Relaxed structures from a DFT study of HCl adsorbed on GaN(10-10), with one OH on each top Ga and one H on each top N

They can include metastable forms and reference structures, such as a clean host or a free molecule. Learned potentials proposed many of the starting structures, and made any amorphous part.

A slab (ClGa48H25N48O12), relaxed in r2SCAN+rVV10 with the first 66 atoms held:
134
Lattice="10.8451 0 0 -4.9375 9.0948 0 0 0 31" pbc="T T F"
H 3.904 1.335 5
H 6.695 2.85 5.001
H -1.358 4.366 5.001
H 1.434 5.881 5.001
H 4.227 7.397 5
H -3.826 8.913 5
O 1.875 0.175 5.474
O 4.667 1.692 5.474
O 7.458 3.207 5.474
O -0.595 4.723 5.474
O 2.197 6.238 5.474
O 4.99 7.754 5.474
H 8.355 1.286 6.27
H 0.302 2.801 6.27
H 3.094 4.317 6.27
H 5.886 5.833 6.27
H -2.167 7.349 6.27
H 0.626 8.865 6.27
Ga 1.416 0.73 7.147
Ga 4.208 2.245 7.147
Ga 7 3.761 7.147
Ga -1.053 5.277 7.147
Ga 1.739 6.793 7.147
Ga 4.531 8.308 7.147
N 8.535 0.926 7.213
N 0.482 2.442 7.213
N 3.275 3.957 7.213
N 6.067 5.473 7.213
N -1.986 6.989 7.213
N 0.806 8.505 7.213
Ga 6.812 0.773 8.089
N 3.098 0.956 8.089
Ga -1.241 2.288 8.089
N 5.89 2.471 8.09
Ga 1.551 3.804 8.089
N -2.163 3.987 8.09
Ga 4.343 5.32 8.089
N 0.629 5.503 8.089
Ga -3.71 6.836 8.089
N 3.421 7.019 8.089
Ga -0.918 8.352 8.089
N -4.632 8.535 8.089
Ga 0.002 0.001 9.917
N 7.124 0.199 9.915
Ga 2.794 1.516 9.917
N -0.929 1.715 9.915
Ga 5.586 3.032 9.918
N 1.863 3.231 9.915
Ga -2.467 4.548 9.918
N 4.656 4.747 9.915
Ga 0.325 6.064 9.917
N -3.397 6.262 9.915
Ga 3.117 7.58 9.917
N -0.605 7.778 9.915
Ga 5.424 0.001 10.837
N 1.702 0.199 10.839
Ga 8.216 1.518 10.838
N 4.494 1.715 10.839
Ga 0.163 3.033 10.837
N 7.285 3.231 10.84
Ga 2.955 4.549 10.837
N -0.767 4.746 10.839
Ga 5.747 6.064 10.838
N 2.025 6.262 10.839
Ga -2.306 7.58 10.837
N 4.817 7.778 10.839
Ga 1.395 0.757 12.674
N 8.523 0.956 12.669
Ga 4.19 2.278 12.67
N 0.463 2.469 12.668
Ga 6.983 3.791 12.673
N 3.259 3.988 12.662
Ga -1.074 5.305 12.671
N 6.056 5.505 12.672
Ga 1.723 6.824 12.669
N -2.007 7.017 12.673
Ga 4.515 8.338 12.674
N 0.794 8.536 12.664
Ga 6.823 0.76 13.586
N 3.099 0.958 13.591
Ga -1.234 2.272 13.597
N 5.892 2.47 13.59
Ga 1.558 3.79 13.579
N -2.163 3.989 13.601
Ga 4.349 5.309 13.583
N 0.629 5.504 13.586
Ga 7.139 6.819 13.603
N 3.419 7.022 13.594
Ga -0.908 8.342 13.569
N -4.631 8.533 13.602
Ga 10.834 0.01 15.435
N 7.125 0.197 15.414
Ga 2.786 1.548 15.415
N 9.913 1.709 15.425
Ga 5.583 3.057 15.414
N 1.862 3.236 15.401
Ga 8.371 4.553 15.431
N 4.659 4.746 15.394
Ga 0.327 6.075 15.408
Ga 3.115 7.595 15.426
N -0.596 7.777 15.395
N -3.393 6.256 15.46
N 1.728 0.182 16.279
N 4.514 1.692 16.286
N 7.303 3.198 16.299
Ga 2.98 4.512 16.349
N -0.746 4.724 16.289
N 2.044 6.228 16.289
Ga -2.291 7.588 16.285
N 4.831 7.739 16.294
Ga 0.503 9.085 16.321
Ga 8.232 1.484 16.378
Ga 0.186 3.001 16.355
Ga 5.74 6.026 16.398
H 4.305 2.04 17.229
H 7.086 3.547 17.24
H 1.856 6.552 17.241
H 1.51 0.443 17.25
H -0.904 5.019 17.255
H 4.685 8.068 17.256
O 8.332 0.753 18.033
O 0.356 2.365 18.033
O 3.19 3.807 18.007
O 5.849 5.157 17.992
O 0.594 8.35 18.007
O -1.694 7.112 18.054
H -0.848 7.607 18.285
H 3.967 4.212 18.423
H 1.106 2.745 18.508
H 9.08 1.071 18.555
H 1.251 8.768 18.579
H 6.11 5.803 18.673
H -2.487 7.385 18.666
Cl -4.181 7.932 19.116

A slab (ClGa48H25N48O12), relaxed in r2SCAN+rVV10 with the first 66 atoms held:
134
Lattice="10.8451 0 0 -4.9375 9.0948 0 0 0 31" pbc="T T F"
H 3.904 1.335 5
H 6.695 2.85 5.001
H -1.358 4.366 5.001
H 1.434 5.881 5.001
H 4.227 7.397 5
H -3.826 8.913 5
O 1.875 0.175 5.474
O 4.667 1.692 5.474
O 7.458 3.207 5.474
O -0.595 4.723 5.474
O 2.197 6.238 5.474
O 4.99 7.754 5.474
H 8.355 1.286 6.27
H 0.302 2.801 6.27
H 3.094 4.317 6.27
H 5.886 5.833 6.27
H -2.167 7.349 6.27
H 0.626 8.865 6.27
Ga 1.416 0.73 7.147
Ga 4.208 2.245 7.147
Ga 7 3.761 7.147
Ga -1.053 5.277 7.147
Ga 1.739 6.793 7.147
Ga 4.531 8.308 7.147
N 8.535 0.926 7.213
N 0.482 2.442 7.213
N 3.275 3.957 7.213
N 6.067 5.473 7.213
N -1.986 6.989 7.213
N 0.806 8.505 7.213
Ga 6.812 0.773 8.089
N 3.098 0.956 8.089
Ga -1.241 2.288 8.089
N 5.89 2.471 8.09
Ga 1.551 3.804 8.089
N -2.163 3.987 8.09
Ga 4.343 5.32 8.089
N 0.629 5.503 8.089
Ga -3.71 6.836 8.089
N 3.421 7.019 8.089
Ga -0.918 8.352 8.089
N -4.632 8.535 8.089
Ga 0.002 0.001 9.917
N 7.124 0.199 9.915
Ga 2.794 1.516 9.917
N -0.929 1.715 9.915
Ga 5.586 3.032 9.918
N 1.863 3.231 9.915
Ga -2.467 4.548 9.918
N 4.656 4.747 9.915
Ga 0.325 6.064 9.917
N -3.397 6.262 9.915
Ga 3.117 7.58 9.917
N -0.605 7.778 9.915
Ga 5.424 0.001 10.837
N 1.702 0.199 10.839
Ga 8.216 1.518 10.838
N 4.494 1.715 10.839
Ga 0.163 3.033 10.837
N 7.285 3.231 10.84
Ga 2.955 4.549 10.837
N -0.767 4.746 10.839
Ga 5.747 6.064 10.838
N 2.025 6.262 10.839
Ga -2.306 7.58 10.837
N 4.817 7.778 10.839
Ga 1.396 0.758 12.674
N 8.526 0.959 12.675
Ga 4.19 2.276 12.669
N 0.46 2.468 12.676
Ga 6.983 3.791 12.672
N 3.261 3.988 12.664
Ga -1.073 5.304 12.671
N 6.053 5.504 12.669
Ga 1.723 6.825 12.669
N -2.005 7.017 12.667
Ga 4.513 8.338 12.674
N 0.792 8.535 12.66
Ga 6.817 0.76 13.582
N 3.099 0.96 13.59
Ga 9.611 2.267 13.612
N 5.889 2.474 13.588
Ga 1.561 3.791 13.572
N -2.16 3.981 13.596
Ga 4.351 5.309 13.584
N 0.632 5.501 13.585
Ga -3.705 6.826 13.592
N 3.421 7.02 13.595
Ga -0.91 8.341 13.578
N -4.635 8.542 13.6
N 7.125 0.204 15.395
Ga 2.798 1.522 15.421
Ga 5.582 3.045 15.414
N 1.869 3.227 15.404
Ga 8.358 4.568 15.416
N 4.654 4.739 15.41
Ga 0.319 6.093 15.404
N 7.44 6.258 15.417
Ga 3.109 7.608 15.424
N -0.599 7.78 15.393
Ga -4.927 9.093 15.443
N -0.919 1.706 15.485
N 1.746 0.159 16.28
N 4.52 1.684 16.289
Ga 0.178 3.053 16.301
N 7.3 3.21 16.284
Ga 2.973 4.537 16.324
N -0.755 4.731 16.274
N 2.04 6.236 16.288
N 4.83 7.743 16.289
Ga 8.201 1.484 16.395
Ga 5.757 6.032 16.363
Ga -2.276 7.535 16.352
Ga 0.508 9.057 16.352
H 4.333 2.006 17.242
H 7.1 3.541 17.234
H -0.955 5.093 17.215
H 1.828 6.588 17.229
H 1.522 0.363 17.266
H 4.72 8.058 17.26
O 3.064 3.796 18.008
O 5.859 5.296 18.019
O -1.984 6.785 17.976
O 0.727 8.359 18.01
O 8.089 0.9 18.097
O 0.651 2.844 18.143
H 1.591 3.163 18.316
H 1.46 8.827 18.443
H -1.343 7.285 18.497
H 8.931 0.77 18.568
H 0.491 1.917 18.566
H 3.71 4.226 18.583
H 6.416 5.809 18.617
Cl 0.15 0.164 19.029

A slab (ClGa48H25N48O12), relaxed in r2SCAN+rVV10 with the first 66 atoms held:
134
Lattice="10.8451 0 0 -4.9375 9.0948 0 0 0 31" pbc="T T F"
H 3.904 1.335 5
H 6.695 2.85 5.001
H -1.358 4.366 5.001
H 1.434 5.881 5.001
H 4.227 7.397 5
H -3.826 8.913 5
O 1.875 0.175 5.474
O 4.667 1.692 5.474
O 7.458 3.207 5.474
O -0.595 4.723 5.474
O 2.197 6.238 5.474
O 4.99 7.754 5.474
H 8.355 1.286 6.27
H 0.302 2.801 6.27
H 3.094 4.317 6.27
H 5.886 5.833 6.27
H -2.167 7.349 6.27
H 0.626 8.865 6.27
Ga 1.416 0.73 7.147
Ga 4.208 2.245 7.147
Ga 7 3.761 7.147
Ga -1.053 5.277 7.147
Ga 1.739 6.793 7.147
Ga 4.531 8.308 7.147
N 8.535 0.926 7.213
N 0.482 2.442 7.213
N 3.275 3.957 7.213
N 6.067 5.473 7.213
N -1.986 6.989 7.213
N 0.806 8.505 7.213
Ga 6.812 0.773 8.089
N 3.098 0.956 8.089
Ga -1.241 2.288 8.089
N 5.89 2.471 8.09
Ga 1.551 3.804 8.089
N -2.163 3.987 8.09
Ga 4.343 5.32 8.089
N 0.629 5.503 8.089
Ga -3.71 6.836 8.089
N 3.421 7.019 8.089
Ga -0.918 8.352 8.089
N -4.632 8.535 8.089
Ga 0.002 0.001 9.917
N 7.124 0.199 9.915
Ga 2.794 1.516 9.917
N -0.929 1.715 9.915
Ga 5.586 3.032 9.918
N 1.863 3.231 9.915
Ga -2.467 4.548 9.918
N 4.656 4.747 9.915
Ga 0.325 6.064 9.917
N -3.397 6.262 9.915
Ga 3.117 7.58 9.917
N -0.605 7.778 9.915
Ga 5.424 0.001 10.837
N 1.702 0.199 10.839
Ga 8.216 1.518 10.838
N 4.494 1.715 10.839
Ga 0.163 3.033 10.837
N 7.285 3.231 10.84
Ga 2.955 4.549 10.837
N -0.767 4.746 10.839
Ga 5.747 6.064 10.838
N 2.025 6.262 10.839
Ga -2.306 7.58 10.837
N 4.817 7.778 10.839
Ga 1.396 0.757 12.671
N 8.522 0.957 12.668
Ga 4.192 2.278 12.669
N 0.463 2.47 12.667
Ga 6.982 3.791 12.675
N 3.261 3.988 12.66
Ga -1.072 5.305 12.673
N 6.057 5.507 12.675
Ga 1.722 6.823 12.669
N -2.009 7.015 12.676
Ga 4.514 8.338 12.671
N 0.792 8.536 12.664
Ga 6.82 0.762 13.584
N 3.101 0.954 13.585
Ga -1.236 2.279 13.593
N 5.89 2.473 13.596
Ga 1.559 3.793 13.578
N -2.167 3.994 13.601
Ga 4.349 5.307 13.582
N 0.63 5.507 13.589
Ga 7.142 6.814 13.612
N 3.42 7.021 13.587
Ga -0.907 8.338 13.572
N -4.629 8.528 13.596
Ga 10.827 0.02 15.416
N 7.123 0.192 15.409
Ga 2.787 1.546 15.403
N 9.909 1.711 15.418
Ga 5.577 3.061 15.424
N 1.87 3.233 15.392
Ga -2.458 4.545 15.444
N 4.656 4.752 15.395
Ga 0.329 6.069 15.421
Ga 3.114 7.592 15.414
N -0.6 7.774 15.404
N -3.388 6.254 15.485
N 1.714 0.183 16.273
N 4.509 1.688 16.288
N 7.299 3.195 16.289
N -0.722 4.706 16.28
N 2.051 6.231 16.289
Ga -2.291 7.601 16.3
N 4.831 7.757 16.285
Ga 0.504 9.084 16.324
Ga 8.225 1.485 16.363
Ga 0.194 2.988 16.352
Ga 2.976 4.509 16.351
Ga 5.733 6.031 16.395
H 1.514 0.546 17.215
H 4.296 2.039 17.229
H 1.864 6.553 17.242
H 4.631 8.088 17.235
H 7.188 3.511 17.26
H -0.946 4.909 17.266
O 8.325 0.748 18.019
O 0.49 2.237 17.975
O 3.192 3.81 18.01
O 0.597 8.344 18.008
O 5.621 5.439 18.094
O -1.819 7.392 18.142
H -0.879 7.71 18.317
H 3.925 4.276 18.444
H 1.132 2.739 18.494
H 8.88 1.26 18.62
H 6.462 5.315 18.568
H -1.979 6.465 18.565
H 1.244 8.773 18.581
Cl -2.319 4.712 19.028

A slab (ClGa48H25N48O12), relaxed in r2SCAN+rVV10 with the first 66 atoms held:
134
Lattice="10.8451 0 0 -4.9375 9.0948 0 0 0 31" pbc="T T F"
H 3.904 1.335 5
H 6.695 2.85 5.001
H -1.358 4.366 5.001
H 1.434 5.881 5.001
H 4.227 7.397 5
H -3.826 8.913 5
O 1.875 0.175 5.474
O 4.667 1.692 5.474
O 7.458 3.207 5.474
O -0.595 4.723 5.474
O 2.197 6.238 5.474
O 4.99 7.754 5.474
H 8.355 1.286 6.27
H 0.302 2.801 6.27
H 3.094 4.317 6.27
H 5.886 5.833 6.27
H -2.167 7.349 6.27
H 0.626 8.865 6.27
Ga 1.416 0.73 7.147
Ga 4.208 2.245 7.147
Ga 7 3.761 7.147
Ga -1.053 5.277 7.147
Ga 1.739 6.793 7.147
Ga 4.531 8.308 7.147
N 8.535 0.926 7.213
N 0.482 2.442 7.213
N 3.275 3.957 7.213
N 6.067 5.473 7.213
N -1.986 6.989 7.213
N 0.806 8.505 7.213
Ga 6.812 0.773 8.089
N 3.098 0.956 8.089
Ga -1.241 2.288 8.089
N 5.89 2.471 8.09
Ga 1.551 3.804 8.089
N -2.163 3.987 8.09
Ga 4.343 5.32 8.089
N 0.629 5.503 8.089
Ga -3.71 6.836 8.089
N 3.421 7.019 8.089
Ga -0.918 8.352 8.089
N -4.632 8.535 8.089
Ga 0.002 0.001 9.917
N 7.124 0.199 9.915
Ga 2.794 1.516 9.917
N -0.929 1.715 9.915
Ga 5.586 3.032 9.918
N 1.863 3.231 9.915
Ga -2.467 4.548 9.918
N 4.656 4.747 9.915
Ga 0.325 6.064 9.917
N -3.397 6.262 9.915
Ga 3.117 7.58 9.917
N -0.605 7.778 9.915
Ga 5.424 0.001 10.837
N 1.702 0.199 10.839
Ga 8.216 1.518 10.838
N 4.494 1.715 10.839
Ga 0.163 3.033 10.837
N 7.285 3.231 10.84
Ga 2.955 4.549 10.837
N -0.767 4.746 10.839
Ga 5.747 6.064 10.838
N 2.025 6.262 10.839
Ga -2.306 7.58 10.837
N 4.817 7.778 10.839
Ga 1.398 0.76 12.669
N 8.513 0.952 12.676
Ga 4.191 2.275 12.671
N 0.469 2.472 12.664
Ga 6.98 3.789 12.672
N 3.261 3.988 12.668
Ga -1.069 5.309 12.669
N 6.048 5.501 12.668
Ga 1.721 6.822 12.674
N -2 7.019 12.66
Ga 4.512 8.336 12.673
N 0.797 8.538 12.675
Ga 6.819 0.751 13.612
N 3.097 0.958 13.587
Ga -1.23 2.275 13.572
N 5.893 2.465 13.596
Ga 1.56 3.793 13.584
N -2.16 3.985 13.585
Ga 4.347 5.31 13.592
N 0.629 5.504 13.596
Ga -3.702 6.825 13.579
N 3.417 7.026 13.601
Ga -0.912 8.339 13.582
N -4.631 8.538 13.589
Ga 0.006 0.006 15.42
Ga 2.791 1.529 15.414
N -0.923 1.71 15.404
Ga 5.567 3.051 15.416
N 1.862 3.223 15.409
Ga -2.473 4.577 15.404
N 4.648 4.742 15.417
Ga 0.317 6.092 15.424
N -3.391 6.264 15.393
Ga 3.126 7.577 15.444
N -0.605 7.783 15.395
N 7.134 0.191 15.485
N 1.728 0.167 16.288
Ga 8.231 1.538 16.3
N 4.508 1.693 16.284
Ga 0.181 3.019 16.324
N 7.298 3.215 16.273
N -0.751 4.719 16.288
N 2.038 6.226 16.289
N 4.862 7.737 16.28
Ga 2.964 4.515 16.362
Ga 5.777 6.019 16.352
Ga -2.284 7.541 16.352
Ga 0.472 9.062 16.395
H 1.54 0.491 17.241
H 4.307 2.024 17.234
H 7.098 3.577 17.215
H -0.964 5.071 17.229
H 1.927 6.541 17.26
H 4.638 7.942 17.265
O 0.28 2.279 18.007
O 3.063 3.78 18.02
O 6.064 5.266 17.975
O -2.066 6.841 18.01
O 8.706 1.331 18.142
O 0.362 8.469 18.093
H 9.646 1.649 18.315
H -1.333 7.309 18.443
H 6.702 5.766 18.501
H 8.547 0.406 18.568
H 0.926 2.711 18.58
H 3.623 4.29 18.618
H 1.204 8.345 18.565
Cl 3.265 7.746 19.029

A slab (ClGa48H25N48O12), relaxed in r2SCAN+rVV10 with the first 66 atoms held:
134
Lattice="10.8451 0 0 -4.9375 9.0948 0 0 0 31" pbc="T T F"
H 3.904 1.335 5
H 6.695 2.85 5.001
H -1.358 4.366 5.001
H 1.434 5.881 5.001
H 4.227 7.397 5
H -3.826 8.913 5
O 1.875 0.175 5.474
O 4.667 1.692 5.474
O 7.458 3.207 5.474
O -0.595 4.723 5.474
O 2.197 6.238 5.474
O 4.99 7.754 5.474
H 8.355 1.286 6.27
H 0.302 2.801 6.27
H 3.094 4.317 6.27
H 5.886 5.833 6.27
H -2.167 7.349 6.27
H 0.626 8.865 6.27
Ga 1.416 0.73 7.147
Ga 4.208 2.245 7.147
Ga 7 3.761 7.147
Ga -1.053 5.277 7.147
Ga 1.739 6.793 7.147
Ga 4.531 8.308 7.147
N 8.535 0.926 7.213
N 0.482 2.442 7.213
N 3.275 3.957 7.213
N 6.067 5.473 7.213
N -1.986 6.989 7.213
N 0.806 8.505 7.213
Ga 6.812 0.773 8.089
N 3.098 0.956 8.089
Ga -1.241 2.288 8.089
N 5.89 2.471 8.09
Ga 1.551 3.804 8.089
N -2.163 3.987 8.09
Ga 4.343 5.32 8.089
N 0.629 5.503 8.089
Ga -3.71 6.836 8.089
N 3.421 7.019 8.089
Ga -0.918 8.352 8.089
N -4.632 8.535 8.089
Ga 0.002 0.001 9.917
N 7.124 0.199 9.915
Ga 2.794 1.516 9.917
N -0.929 1.715 9.915
Ga 5.586 3.032 9.918
N 1.863 3.231 9.915
Ga -2.467 4.548 9.918
N 4.656 4.747 9.915
Ga 0.325 6.064 9.917
N -3.397 6.262 9.915
Ga 3.117 7.58 9.917
N -0.605 7.778 9.915
Ga 5.424 0.001 10.837
N 1.702 0.199 10.839
Ga 8.216 1.518 10.838
N 4.494 1.715 10.839
Ga 0.163 3.033 10.837
N 7.285 3.231 10.84
Ga 2.955 4.549 10.837
N -0.767 4.746 10.839
Ga 5.747 6.064 10.838
N 2.025 6.262 10.839
Ga -2.306 7.58 10.837
N 4.817 7.778 10.839
Ga 1.399 0.758 12.674
N 8.524 0.957 12.664
Ga 4.187 2.273 12.673
N 0.47 2.472 12.668
Ga 6.982 3.794 12.67
N 3.255 3.985 12.668
Ga -1.07 5.306 12.672
N 6.052 5.504 12.663
Ga 1.718 6.821 12.671
N -1.997 7.021 12.672
Ga 4.515 8.34 12.669
N 0.785 8.533 12.673
Ga 6.822 0.763 13.569
N 3.099 0.953 13.602
Ga -1.23 2.276 13.585
N 5.891 2.474 13.59
Ga 1.558 3.787 13.596
N -2.161 3.986 13.59
Ga 4.351 5.306 13.579
N 0.629 5.505 13.6
Ga -3.703 6.825 13.584
N 3.421 7.019 13.586
Ga -0.914 8.334 13.604
N -4.634 8.538 13.593
Ga 0 0.015 15.425
N 7.135 0.198 15.396
Ga 2.782 1.525 15.434
N -0.926 1.713 15.413
Ga 5.579 3.064 15.414
N 1.861 3.224 15.423
Ga -2.47 4.574 15.414
N 4.654 4.751 15.401
Ga 0.318 6.068 15.43
N -3.394 6.263 15.394
Ga 3.12 7.59 15.408
N -0.6 7.772 15.462
Ga 5.439 0.011 16.288
N 1.715 0.16 16.293
Ga 8.234 1.506 16.321
N 4.521 1.699 16.279
N 7.307 3.208 16.284
N -0.749 4.713 16.298
Ga 5.773 6.027 16.349
N 2.047 6.239 16.288
N 4.837 7.744 16.289
Ga 0.18 3 16.377
Ga 2.978 4.515 16.353
Ga -2.313 7.542 16.401
H 7.098 3.556 17.227
H -0.968 5.063 17.238
H 4.649 8.067 17.241
H 1.566 0.493 17.253
H 4.302 1.96 17.25
H 1.891 6.53 17.255
O 8.333 0.78 18.009
O 0.286 2.268 18.031
O 3.137 3.877 18.033
O 5.98 5.323 18.007
O -2.204 6.663 17.99
O 1.105 8.645 18.059
H 6.89 0.043 18.289
H 6.757 5.729 18.422
H 1.034 2.593 18.549
H 3.885 4.253 18.514
H 8.997 1.195 18.575
H -1.944 7.305 18.675
H 0.31 8.915 18.67
Cl 3.549 0.347 19.108
